Relaxed structures: GdSi on ZnSe(110)

The contact is strained to fit the semiconductor's face, in one or more orientations, and the learned potential PET-MAD chose the terminations. DFT then relaxed each cell, with the semiconductor's middle held.

A periodic cell with two interfaces (Gd20Se30Si16Zn24), relaxed in r2SCAN:
90
Lattice="4.0073 5.6671 0 -4.0073 5.6671 0 1.995 -2.6709 46.0833" pbc="T T T"
Zn -2.004 2.834 0
Zn 2.004 2.834 0
Se 0 4.25 0
Se 0 9.917 0
Zn 0 5.667 2.004
Zn 4.007 5.667 2.004
Se -2.004 7.084 2.004
Se 2.004 7.084 2.004
Zn 2.004 2.834 4.007
Se 0 4.25 4.007
Zn 2.004 8.501 4.007
Se 0 9.917 4.007
Zn 0 5.667 6.011
Zn 4.007 5.667 6.011
Se -2.004 7.084 6.011
Se 2.004 7.084 6.011
Se -0.002 4.191 7.944
Se -0.002 9.859 7.944
Zn 2.002 2.781 8.056
Zn 2.002 8.448 8.056
Zn -0.004 5.657 9.807
Zn 4.004 5.657 9.807
Se -2.007 7.128 10.137
Se 2 7.128 10.137
Se -0.005 4.418 11.906
Se 4.002 4.418 11.907
Gd -0.005 1.63 12.601
Gd -0.005 7.297 12.601
Gd -2.009 4.434 13.935
Gd 1.998 4.434 13.935
Si 1.998 1.528 14.819
Si 1.999 7.195 14.819
Si -0.005 2.928 15.468
Si -0.005 8.595 15.471
Gd -0.006 0.083 16.596
Gd -0.006 5.749 16.598
Gd -2.009 2.906 17.708
Gd 1.998 2.906 17.708
Si -2.009 5.798 18.828
Si 1.998 5.798 18.828
Si -0.006 4.362 19.414
Si 4.002 4.364 19.41
Gd -0.006 1.583 20.543
Gd -0.006 7.252 20.54
Gd -2.012 4.414 21.665
Gd 2 4.415 21.665
Si 1.993 1.538 22.782
Si 2.002 7.205 22.782
Si -0.006 2.957 23.39
Si 4.001 2.96 23.36
Gd -0.006 5.745 24.484
Gd 4.001 5.731 24.464
Gd -1.994 2.912 25.603
Gd 1.982 2.912 25.603
Si 2.005 0.087 26.72
Si 1.989 5.754 26.72
Si -0.007 4.479 27.348
Si 4.001 4.492 27.335
Gd -0.007 7.389 28.214
Gd -2.034 4.723 29.727
Gd 2.02 4.724 29.727
Se 1.975 1.888 30.117
Se 2.017 7.555 30.117
Se -0.007 4.741 31.733
Se 4 4.717 31.829
Gd 4 1.905 32.183
Zn -0.008 3.26 33.594
Zn -0.008 0.131 34.047
Se 1.867 1.75 34.085
Se 2.124 7.417 34.085
Se -0.008 4.491 35.977
Se 3.999 4.411 36.067
Zn -1.965 3.046 36.178
Zn 1.949 3.047 36.178
Zn -0.009 5.821 38.034
Zn -0.008 0.167 38.055
Se 1.998 1.567 38.105
Se 1.992 7.234 38.105
Zn -2.012 2.996 40.072
Zn 1.995 2.996 40.072
Se -0.009 4.413 40.072
Se 3.999 4.413 40.072
Zn -0.009 0.163 42.076
Se 1.995 1.579 42.076
Zn -0.009 5.83 42.076
Se 1.995 7.247 42.076
Zn -2.012 2.996 44.08
Zn 1.995 2.996 44.08
Se -0.009 4.413 44.08
Se 3.999 4.413 44.08
